Relaxed point defects in Na3Al3Sb4 (I-43d)

Each is one defect in a periodic cell, named by the atoms that it adds and removes. Nearby atoms may have rearranged, and its site needn't be the most stable one. Unless it was free, the lattice is the bulk crystal's, which may come from another functional.

One Al vacancy (Al17Na18Sb24, net moment 3 μB), relaxed in r2SCAN+rVV10:
59
Lattice="0 -10.0185 0 0 0 10.0185 -15.0277 15.0277 -15.0277" pbc="T T T"
Al -13.775 10.018 -12.523
Sb -14.324 14.316 -10.72
Al -12.54 6.262 -10.033
Na -12.518 11.204 -10.017
Sb -10.673 4.366 -9.342
Sb -9.319 0.752 -9.248
Na -10.007 7.556 -8.905
Al -15.01 12.508 -8.766
Sb -13.227 8.215 -8.225
Na -13.775 5.009 -7.514
Al -8.729 5.009 -7.514
Al -11.27 10.018 -7.514
Sb -6.845 3.151 -6.761
Sb -13.227 11.822 -6.802
Al -15.01 7.529 -6.262
Na -10.007 2.463 -6.123
Sb -9.319 9.266 -5.78
Sb -10.673 5.652 -5.686
Al -12.54 3.757 -4.994
Na -12.518 8.833 -5.011
Al -7.519 1.161 -4.926
Na -7.462 5.547 -4.584
Sb -5.678 -0.753 -4.362
Sb -14.324 5.721 -4.308
Al -10.019 7.528 -3.827
Sb -11.854 11.847 -3.172
Sb -8.132 2.925 -3.02
Na -5.061 2.93 -3.042
Na -9.199 0 -2.505
Al -3.794 0 -2.505
Na -11.165 5.009 -2.505
Na -5.061 -2.93 -1.967
Sb -8.132 7.093 -1.989
Sb -11.854 8.19 -1.837
Al -10.019 2.49 -1.183
Sb -5.678 0.753 -0.647
Sb -4.391 -5.524 -0.42
Na -7.462 4.472 -0.426
Al -7.519 -1.161 -0.083
Al -2.504 -3.687 0.014
Na -2.516 1.391 0.042
Sb -0.669 -5.677 0.676
Na -0.005 -2.503 1.319
Al -5.004 2.588 1.344
Sb -6.845 -3.151 1.751
Sb -3.204 -1.734 1.752
Na -3.324 -5.009 2.505
Na -6.262 0 2.505
Al -1.253 0 2.505
Sb -3.204 1.734 3.257
Na -0.005 -7.516 3.69
Al -5.004 -2.588 3.666
Sb -0.669 -4.342 4.333
Al -2.504 -6.331 4.995
Na -2.516 -1.391 4.967
Sb -4.391 -4.494 5.43
Sb -1.85 1.828 6.871
Na -1.358 -5.009 7.514
Sb -1.85 -1.828 8.157
